Relaxed point defects in InAl3P4 (P-43m)

Each is one defect in a periodic cell, named by the atoms that it adds and removes. Nearby atoms may have rearranged, and its site needn't be the most stable one. Unless it was free, the lattice is the bulk crystal's, which may come from another functional.

One In vacancy (Al24In7P32, net moment 3 μB), relaxed in r2SCAN:
63
Lattice="11.1612 0 0 0 11.1612 0 11.1612 11.1612 11.1612" pbc="T T T"
In 5.581 0 0
Al 8.403 2.758 0.016
In 0 5.581 0
In 5.581 5.581 0
Al 2.758 8.403 0.016
P 1.398 1.398 1.398
P 4.108 4.108 1.448
P 7.053 7.053 1.448
P 9.763 9.763 1.398
P 7.031 1.46 1.46
P 9.702 4.13 1.46
P 1.46 7.031 1.46
P 4.13 9.702 1.46
Al 5.574 2.789 2.789
Al 11.145 2.758 2.758
Al 2.789 5.574 2.789
Al 8.372 5.588 2.789
Al 5.588 8.372 2.789
Al 11.177 8.403 2.758
Al 2.758 11.145 2.758
Al 8.403 11.177 2.758
P 7.036 4.125 4.125
P 12.61 4.108 4.108
P 4.125 7.036 4.125
P 9.713 7.053 4.108
P 7.053 9.713 4.108
P 12.621 9.702 4.13
P 4.108 12.61 4.108
P 9.702 12.621 4.13
In 5.581 5.581 5.581
In 11.161 5.581 5.581
Al 8.372 8.372 5.574
Al 13.95 8.372 5.588
In 5.581 11.161 5.581
In 11.161 11.161 5.581
Al 8.372 13.95 5.588
Al 13.95 13.95 5.574
P 7.036 7.036 7.036
P 9.702 9.702 7.031
P 12.621 12.621 7.031
P 15.286 15.286 7.036
P 12.61 7.053 7.053
P 15.269 9.713 7.053
P 7.053 12.61 7.053
P 9.713 15.269 7.053
Al 11.145 8.403 8.403
Al 16.735 8.372 8.372
Al 8.403 11.145 8.403
Al 13.92 11.177 8.403
Al 11.177 13.92 8.403
Al 16.749 13.95 8.372
Al 8.372 16.735 8.372
Al 13.95 16.749 8.372
P 18.192 9.702 9.702
P 15.292 12.621 9.702
P 12.621 15.292 9.702
P 18.214 15.269 9.713
P 9.702 18.192 9.702
P 15.269 18.214 9.713
P 12.56 9.763 9.763
P 9.763 12.56 9.763
Al 13.92 13.92 11.145
Al 19.564 19.564 11.145
